Relaxed structures: Fm-3m ScS(100) on P212121 BaGeO3(001)

8 cells of ScS(100) on 4 of BaGeO3(001), with [01-1] along [110]; the film is strained by +0.5% and −3.9% in the plane and +0.6% along its normal. The learned potential PET-MAD placed the film on the substrate, for up to three pairs of terminations. DFT then relaxed up to 6 Å on each side of the interface, with the rest of the substrate held and the rest of the film rigid, and the same atoms of each slab alone.

The interface (24 Ba, 24 Ge, 72 O, 40 S and 40 Sc atoms), relaxed in r2SCAN+rVV10:
200
Lattice="4.5937 5.7 0 -9.1875 11.4001 0 0 0 43.2" pbc="T T F"
O -3.515 5.239 6.506
O 1.078 5.239 6.506
O -8.109 10.939 6.506
O -3.515 10.939 6.506
Ba -1.291 6.708 6.91
Ba 3.303 6.708 6.91
Ba -5.884 12.408 6.91
Ba -1.291 12.408 6.91
O 1.075 2.298 7.438
O -3.519 7.998 7.438
O 1.075 7.998 7.438
O -3.519 13.698 7.438
Ge 0.784 3.985 7.621
Ge -3.809 9.685 7.621
Ge 0.784 9.685 7.621
Ge -3.809 15.385 7.621
O -1.013 4.011 7.96
O -5.606 9.711 7.96
O -1.013 9.711 7.96
O -5.606 15.411 7.96
O -3.312 4.425 9.321
O 1.281 4.425 9.321
O -7.906 10.125 9.321
O -3.312 10.125 9.321
Ge -1.535 4.561 9.589
Ge 3.059 4.561 9.589
Ge -6.128 10.261 9.589
Ge -1.535 10.261 9.589
O -1.24 6.267 9.673
O 3.354 6.267 9.673
O -5.834 11.967 9.673
O -1.24 11.968 9.673
Ba 0.997 1.797 10.394
Ba -3.597 7.497 10.394
Ba 0.997 7.497 10.394
Ba -3.597 13.197 10.394
O -1.189 3.496 10.893
O -5.782 9.196 10.893
O -1.189 9.196 10.893
O -5.782 14.896 10.893
O -3.424 6.344 12.767
O 1.17 6.344 12.767
O -8.018 12.044 12.767
O -3.424 12.044 12.767
Ba -1.04 4.665 13.244
Ba 3.554 4.665 13.244
Ba -5.634 10.365 13.244
Ba -1.04 10.365 13.244
O 1.196 3.449 13.898
O -3.398 9.149 13.898
O 1.196 9.149 13.898
O -3.398 14.849 13.898
Ge -3.106 7.454 14.047
Ge 1.488 7.454 14.047
Ge -7.7 13.154 14.047
Ge -3.106 13.154 14.047
O -1.322 1.648 14.365
O -5.915 7.348 14.365
O -1.322 7.348 14.365
O -5.915 13.048 14.365
O -3.618 6.902 15.689
O 0.975 6.902 15.689
O -8.212 12.602 15.689
O -3.618 12.602 15.689
Ge -0.809 1.097 16.007
Ge -5.403 6.797 16.007
Ge -0.809 6.797 16.007
Ge -5.403 12.497 16.007
O -1.101 5.101 16.156
O 3.493 5.101 16.156
O -5.695 10.802 16.156
O -1.101 10.802 16.156
Ba 1.257 3.885 16.81
Ba -3.337 9.585 16.81
Ba 1.257 9.585 16.81
Ba -3.337 15.285 16.81
O -1.127 2.206 17.286
O -5.721 7.906 17.286
O -1.127 7.906 17.286
O -5.721 13.606 17.286
O -3.518 10.729 19.139
O -3.482 4.995 19.223
O -8.05 10.681 19.247
O 1.062 4.98 19.251
Ba -1.292 6.643 19.633
Ba 3.309 6.666 19.634
Ba -5.851 12.412 19.616
Ba -1.266 12.369 19.65
O 1.089 2.174 20.299
O -3.504 7.945 20.297
O 1.034 7.889 20.29
Ge -3.797 9.64 20.442
O -3.445 13.591 20.377
Ge 0.77 3.852 20.516
Ge 0.747 9.579 20.483
Ge -3.722 15.287 20.547
O -1.012 9.735 20.816
O -0.993 3.838 20.909
O -5.563 9.707 20.853
O -5.503 15.33 20.886
O -3.286 10.288 22.027
O -3.33 4.359 22.149
O 1.344 4.342 22.167
O -7.776 10.077 22.215
O -5.894 12.145 22.322
O -1.243 6.166 22.436
O 3.334 6.297 22.36
Ge -1.562 4.481 22.502
Ge 3.116 4.592 22.459
Ge -1.537 10.227 22.498
Ge -6.013 10.424 22.45
O -1.204 11.916 22.648
Ba 0.917 1.744 23.132
Ba 0.932 7.409 23.104
Ba -3.564 7.45 23.088
Ba -3.648 13.09 23.126
O -1.351 8.915 23.594
O -1.291 3.352 23.787
O -5.33 9.686 23.839
O -5.607 15.043 23.816
S -1.742 5.826 25.94
Sc -4.997 10.223 25.891
Sc -5.508 15.317 25.912
Sc -1.403 3.328 25.961
S 1.146 3.552 26.02
S 3.437 6.455 25.953
S -7.542 9.983 26.023
S -2.35 10.806 25.953
S -5.16 12.784 26.028
S -4.528 7.787 26.075
S 0.655 8.551 26.06
Sc -1.883 8.369 26.194
Sc 0.852 6.036 26.387
Sc 0.248 11 26.352
Sc -7.756 12.46 26.425
Sc -2.527 13.251 26.435
Sc -1.726 5.751 28.649
S -4.891 10.349 28.642
S -5.47 15.342 28.648
S -1.432 3.244 28.663
Sc 1.147 3.579 28.686
Sc 3.451 6.444 28.657
Sc -4.577 7.852 28.699
S -2.001 8.236 28.732
Sc 0.58 8.576 28.688
Sc -7.496 9.99 28.686
Sc -2.298 10.724 28.66
Sc -5.159 12.847 28.691
S -4.298 5.364 28.795
S 0.866 6.078 28.8
S -7.748 12.488 28.82
S -2.579 13.209 28.834
Sc -1.436 3.235 31.328
S 1.148 3.591 31.328
Sc -4.307 5.372 31.328
S -1.723 5.729 31.328
Sc 0.861 6.085 31.328
S 3.445 6.441 31.328
S -4.594 7.866 31.328
Sc -2.01 8.222 31.328
S 0.574 8.579 31.328
S -7.465 10.004 31.328
Sc -4.881 10.36 31.328
S -2.297 10.716 31.328
Sc -7.752 12.497 31.328
S -5.168 12.854 31.328
Sc -2.584 13.21 31.328
Sc -5.455 15.347 31.328
S -1.439 3.229 33.875
S -4.31 5.366 33.875
S 0.858 6.079 33.875
S -2.013 8.216 33.875
S -4.884 10.354 33.875
S -7.756 12.491 33.875
S -2.588 13.204 33.875
S -5.459 15.341 33.875
Sc 1.146 3.585 33.978
Sc -1.725 5.723 33.978
Sc 3.443 6.435 33.978
Sc -4.596 7.86 33.978
Sc 0.572 8.572 33.978
Sc -7.467 9.998 33.978
Sc -2.299 10.71 33.978
Sc -5.17 12.848 33.978
Sc -1.441 3.23 36.34
Sc -4.312 5.368 36.34
Sc 0.856 6.08 36.34
Sc -2.015 8.218 36.34
Sc -4.886 10.355 36.34
Sc -7.757 12.493 36.34
Sc -2.589 13.205 36.34
Sc -5.46 15.343 36.34
S 1.144 3.586 36.683
S -1.728 5.724 36.683
S 3.44 6.436 36.683
S -4.599 7.861 36.683
S 0.569 8.574 36.683
S -7.47 9.999 36.683
S -2.302 10.711 36.683
S -5.173 12.849 36.683

The strained slab of Fm-3m ScS(100) alone (40 S and 40 Sc atoms), relaxed in r2SCAN+rVV10:
80
Lattice="4.5937 5.7 0 -9.1875 11.4001 0 0 0 24" pbc="T T F"
S 1.154 3.615 6.62
S -1.717 5.752 6.62
S 3.451 6.465 6.62
S -4.589 7.89 6.62
S 0.579 8.602 6.62
S -7.46 10.027 6.62
S -2.292 10.74 6.62
S -5.163 12.877 6.62
Sc -1.431 3.259 6.994
Sc -4.301 5.396 6.994
Sc 0.867 6.109 6.994
Sc -2.005 8.246 6.994
Sc -4.876 10.384 6.994
Sc -7.747 12.521 6.994
Sc -2.579 13.234 6.994
Sc -5.45 15.371 6.994
Sc 1.155 3.615 9.325
Sc -1.716 5.752 9.325
Sc 3.452 6.465 9.325
Sc -4.588 7.89 9.325
Sc 0.581 8.603 9.325
Sc -7.458 10.027 9.325
Sc -2.29 10.74 9.325
Sc -5.161 12.878 9.325
S -1.429 3.259 9.454
S -4.3 5.396 9.454
S 0.868 6.109 9.454
S -2.003 8.246 9.454
S -4.874 10.384 9.454
S -7.745 12.521 9.454
S -2.577 13.234 9.454
S -5.448 15.371 9.454
Sc -1.428 3.261 12.005
S 1.156 3.618 12.005
Sc -4.299 5.399 12.005
S -1.715 5.755 12.005
Sc 0.869 6.111 12.005
S 3.453 6.468 12.005
S -4.586 7.893 12.005
Sc -2.002 8.249 12.005
S 0.582 8.605 12.005
S -7.457 10.03 12.005
Sc -4.873 10.386 12.005
S -2.289 10.743 12.005
Sc -7.744 12.524 12.005
S -5.16 12.88 12.005
Sc -2.576 13.236 12.005
Sc -5.447 15.374 12.005
S -1.431 3.256 14.552
S -4.302 5.393 14.552
S 0.866 6.106 14.552
S -2.005 8.243 14.552
S -4.876 10.38 14.552
S -7.748 12.518 14.552
S -2.58 13.23 14.552
S -5.451 15.368 14.552
Sc 1.154 3.612 14.655
Sc -1.717 5.749 14.655
Sc 3.451 6.462 14.655
Sc -4.588 7.887 14.655
Sc 0.58 8.599 14.655
Sc -7.459 10.024 14.655
Sc -2.291 10.737 14.655
Sc -5.162 12.874 14.655
Sc -1.433 3.257 17.017
Sc -4.304 5.394 17.017
Sc 0.864 6.107 17.017
Sc -2.007 8.244 17.017
Sc -4.878 10.382 17.017
Sc -7.749 12.519 17.017
Sc -2.581 13.232 17.017
Sc -5.452 15.369 17.017
S 1.152 3.613 17.36
S -1.72 5.75 17.36
S 3.448 6.463 17.36
S -4.591 7.888 17.36
S 0.577 8.6 17.36
S -7.462 10.025 17.36
S -2.294 10.738 17.36
S -5.165 12.875 17.36
